Relaxed structures: R-3m CuCrO2(1-102) on I-4 ZnAl2Te4(001)

4 cells of CuCrO2(1-102) on 2 of ZnAl2Te4(001), with [11-20] along [010]; the film is strained by +1.1% and +0.7% in the plane and −0.7% along its normal. The learned potential PET-MAD placed the film on the substrate, for up to three pairs of terminations. DFT then relaxed up to 6 Å on each side of the interface, with the rest of the substrate held and the rest of the film rigid, and the same atoms of each slab alone.

The interface (16 Al, 32 Cr, 32 Cu, 64 O, 32 Te and 8 Zn atoms), relaxed in r2SCAN+rVV10:
184
Lattice="0 6.006 0 -12.012 0 0 0 0 56" pbc="T T F"
Te -10.575 1.532 7.335
Te -7.441 4.463 7.334
Te -4.665 1.63 7.499
Te -1.356 4.383 7.492
Al -3.009 0.003 8.541
Zn -9.013 3.003 8.814
Al -11.75 0.001 8.945
Al -6.274 6.001 8.947
Zn -3.006 3.006 9.079
Te -1.563 1.28 10.578
Te -7.636 1.472 10.616
Te -10.383 4.535 10.615
Te -4.441 4.733 10.58
Al -6.006 3.003 11.953
Al 0 3.003 11.953
Te -10.422 1.434 13.342
Te -4.416 1.434 13.342
Te -7.596 4.572 13.342
Te -1.59 4.572 13.342
Zn -6.006 0 14.912
Zn 0 0 14.912
Al -9.009 3.003 14.912
Al -3.003 3.003 14.912
Te -7.44 1.59 16.483
Te -1.434 1.59 16.483
Te -10.578 4.416 16.483
Te -4.572 4.416 16.483
Al -9.009 0 17.871
Al -3.003 0 17.871
Te -10.599 1.569 19.26
Te -4.593 1.569 19.26
Te -7.419 4.437 19.26
Te -1.413 4.437 19.26
Al -6.006 0 20.83
Al 0 0 20.83
Zn -9.009 3.003 20.83
Zn -3.003 3.003 20.83
Te -7.575 1.413 22.4
Te -1.569 1.413 22.4
Te -10.443 4.593 22.4
Te -4.437 4.593 22.4
Al -6.006 3.003 23.789
Al 0 3.003 23.789
Te -10.399 1.394 25.14
Te -7.634 4.632 25.105
Te -4.368 1.477 25.178
Te -1.672 4.526 25.167
Al -9.032 3.052 26.647
Zn -5.805 5.827 26.632
Zn -0.173 0.07 26.66
Al -3.058 3.027 26.943
Te -7.303 1.68 28.207
Te -10.778 4.321 28.219
Te -1.32 1.655 28.349
Te -4.619 4.474 28.43
Al -9.178 0.124 28.984
O -8.882 0.084 30.721
O -8.83 3.125 30.844
O -2.862 0.071 30.928
O -2.847 3.112 30.875
Cr -7.65 1.649 31.207
Cr -1.718 1.589 31.194
Cu -4.617 0.083 31.338
Cu -10.599 3.104 31.335
Cu -4.6 3.119 31.323
Cr -7.671 4.553 31.314
Cr -1.753 4.593 31.323
Cu -10.643 0.108 31.376
O -6.44 0.098 31.646
O -0.424 0.091 31.684
O -6.418 3.101 31.693
O -0.399 3.099 31.675
O -8.076 1.592 33.112
O -2.058 1.604 33.151
O -8.086 4.62 33.17
O -2.066 4.595 33.209
Cr -6.847 0.108 33.609
Cr -0.854 0.105 33.617
Cu -9.862 1.602 33.6
Cu -3.855 1.612 33.599
Cr -6.85 3.096 33.633
Cr -0.837 3.091 33.605
Cu -9.876 4.608 33.62
Cu -3.869 4.595 33.619
O -11.63 1.597 34.106
O -5.641 1.607 34.101
O -11.64 4.607 34.108
O -5.651 4.602 34.103
O -7.334 0.101 35.529
O -1.325 0.1 35.546
O -7.337 3.098 35.54
O -1.323 3.097 35.542
Cu -9.115 0.098 36.027
Cu -3.109 0.098 36.027
Cr -6.112 1.596 36.027
Cr -0.106 1.596 36.027
Cu -9.115 3.101 36.027
Cu -3.109 3.101 36.027
Cr -6.112 4.599 36.027
Cr -0.106 4.599 36.027
O -10.907 0.139 36.525
O -4.901 0.139 36.525
O -10.907 3.142 36.525
O -4.901 3.142 36.525
O -6.62 1.555 37.943
O -0.614 1.555 37.943
O -6.62 4.558 37.943
O -0.614 4.558 37.943
Cr -11.416 0.094 38.442
Cr -5.41 0.094 38.442
Cu -8.413 1.6 38.442
Cu -2.407 1.6 38.442
Cr -11.416 3.097 38.442
Cr -5.41 3.097 38.442
Cu -8.413 4.603 38.442
Cu -2.407 4.603 38.442
O -10.205 1.641 38.94
O -4.199 1.641 38.94
O -10.205 4.644 38.94
O -4.199 4.644 38.94
O -11.924 0.053 40.358
O -5.918 0.053 40.358
O -11.924 3.056 40.358
O -5.918 3.056 40.358
Cu -7.711 0.098 40.857
Cu -1.705 0.098 40.857
Cr -10.714 1.596 40.857
Cr -4.708 1.596 40.857
Cu -7.711 3.101 40.857
Cu -1.705 3.101 40.857
Cr -10.714 4.599 40.857
Cr -4.708 4.599 40.857
O -9.503 0.139 41.355
O -3.497 0.139 41.355
O -9.503 3.142 41.355
O -3.497 3.142 41.355
O -11.223 1.555 42.774
O -5.217 1.555 42.774
O -11.223 4.558 42.774
O -5.217 4.558 42.774
Cr -10.012 0.094 43.272
Cr -4.006 0.094 43.272
Cu -7.009 1.6 43.272
Cu -1.003 1.6 43.272
Cr -10.012 3.097 43.272
Cr -4.006 3.097 43.272
Cu -7.009 4.603 43.272
Cu -1.003 4.603 43.272
O -8.802 1.641 43.77
O -2.796 1.641 43.77
O -8.802 4.644 43.77
O -2.796 4.644 43.77
O -10.457 0.115 45.199
O -4.451 0.115 45.199
O -10.457 3.118 45.199
O -4.451 3.118 45.199
Cu -6.236 0.116 45.656
Cu -0.23 0.116 45.656
Cr -9.262 1.62 45.711
Cr -3.256 1.62 45.711
Cu -6.236 3.119 45.656
Cu -0.23 3.119 45.656
Cr -9.262 4.623 45.711
Cr -3.256 4.623 45.711
O -8.024 0.12 46.127
O -2.018 0.12 46.127
O -8.024 3.123 46.127
O -2.018 3.123 46.127
O -9.628 1.617 47.688
O -3.622 1.617 47.688
O -9.628 4.62 47.688
O -3.622 4.62 47.688
Cr -8.252 0.127 48.041
Cr -2.246 0.127 48.041
Cr -8.252 3.13 48.041
Cr -2.246 3.13 48.041
Cu -11.467 1.621 48.054
Cu -5.461 1.621 48.054
Cu -11.467 4.624 48.054
Cu -5.461 4.624 48.054
O -7.24 1.629 48.604
O -1.234 1.629 48.604
O -7.24 4.632 48.604
O -1.234 4.632 48.604

The strained slab of R-3m CuCrO2(1-102) alone (32 Cr, 32 Cu and 64 O atoms), relaxed in r2SCAN+rVV10:
128
Lattice="0 6.006 0 -12.012 0 0 0 0 32" pbc="T T F"
O -8.885 0.106 7.159
O -2.878 0.107 7.16
O -8.884 3.109 7.159
O -2.879 3.11 7.159
Cr -7.784 1.608 7.637
Cr -1.778 1.61 7.637
Cr -7.784 4.612 7.637
Cr -1.778 4.612 7.637
Cu -10.637 0.108 7.67
Cu -4.63 0.109 7.67
Cu -10.636 3.111 7.67
Cu -4.631 3.112 7.669
O -6.453 0.112 8
O -0.448 0.111 8
O -6.454 3.115 8
O -0.447 3.114 8
O -8.079 1.612 9.526
O -2.073 1.612 9.526
O -8.079 4.615 9.526
O -2.073 4.615 9.526
Cr -6.845 0.11 9.958
Cr -0.839 0.11 9.958
Cu -9.873 1.612 9.96
Cu -3.867 1.612 9.96
Cr -6.844 3.113 9.958
Cr -0.838 3.113 9.958
Cu -9.873 4.616 9.96
Cu -3.867 4.616 9.96
O -11.644 1.613 10.451
O -5.638 1.613 10.451
O -11.644 4.616 10.451
O -5.638 4.616 10.451
O -7.314 0.111 11.889
O -1.308 0.111 11.889
O -7.314 3.114 11.889
O -1.308 3.114 11.889
Cu -9.096 0.111 12.382
Cu -3.09 0.111 12.382
Cr -6.093 1.609 12.382
Cr -0.087 1.609 12.382
Cu -9.096 3.114 12.382
Cu -3.09 3.114 12.382
Cr -6.093 4.612 12.382
Cr -0.087 4.612 12.382
O -10.889 0.152 12.88
O -4.883 0.152 12.88
O -10.889 3.155 12.88
O -4.883 3.155 12.88
O -6.602 1.568 14.298
O -0.596 1.568 14.298
O -6.602 4.571 14.298
O -0.596 4.571 14.298
Cr -11.398 0.108 14.797
Cr -5.392 0.108 14.797
Cu -8.394 1.613 14.797
Cu -2.388 1.613 14.797
Cr -11.398 3.111 14.797
Cr -5.392 3.111 14.797
Cu -8.394 4.616 14.797
Cu -2.388 4.616 14.797
O -10.187 1.654 15.295
O -4.181 1.654 15.295
O -10.187 4.657 15.295
O -4.181 4.657 15.295
O -11.906 0.067 16.714
O -5.9 0.067 16.714
O -11.906 3.07 16.714
O -5.9 3.07 16.714
Cu -7.693 0.111 17.212
Cu -1.687 0.111 17.212
Cr -10.696 1.609 17.212
Cr -4.69 1.609 17.212
Cu -7.693 3.114 17.212
Cu -1.687 3.114 17.212
Cr -10.696 4.612 17.212
Cr -4.69 4.612 17.212
O -9.485 0.152 17.71
O -3.479 0.152 17.71
O -9.485 3.155 17.71
O -3.479 3.155 17.71
O -11.204 1.568 19.129
O -5.198 1.568 19.129
O -11.204 4.571 19.129
O -5.198 4.571 19.129
Cr -9.994 0.108 19.627
Cr -3.988 0.108 19.627
Cu -6.991 1.613 19.628
Cu -0.985 1.613 19.628
Cr -9.994 3.111 19.627
Cr -3.988 3.111 19.627
Cu -6.991 4.616 19.628
Cu -0.985 4.616 19.628
O -8.783 1.654 20.125
O -2.777 1.654 20.125
O -8.783 4.657 20.125
O -2.777 4.657 20.125
O -10.439 0.128 21.554
O -4.433 0.128 21.554
O -10.439 3.131 21.554
O -4.433 3.131 21.554
Cu -6.218 0.129 22.011
Cu -0.211 0.129 22.011
Cu -6.218 3.132 22.011
Cu -0.211 3.132 22.011
Cr -9.244 1.633 22.066
Cr -3.238 1.633 22.066
Cr -9.244 4.636 22.066
Cr -3.238 4.636 22.066
O -8.006 0.133 22.482
O -2 0.133 22.482
O -8.006 3.136 22.482
O -2 3.136 22.482
O -9.61 1.63 24.043
O -3.604 1.63 24.043
O -9.61 4.633 24.043
O -3.604 4.633 24.043
Cr -8.233 0.14 24.396
Cr -2.227 0.14 24.396
Cu -11.449 1.635 24.409
Cu -5.443 1.635 24.409
Cr -8.233 3.143 24.396
Cr -2.227 3.143 24.396
Cu -11.449 4.638 24.409
Cu -5.443 4.638 24.409
O -7.221 1.642 24.959
O -1.215 1.642 24.959
O -7.221 4.645 24.959
O -1.215 4.645 24.959
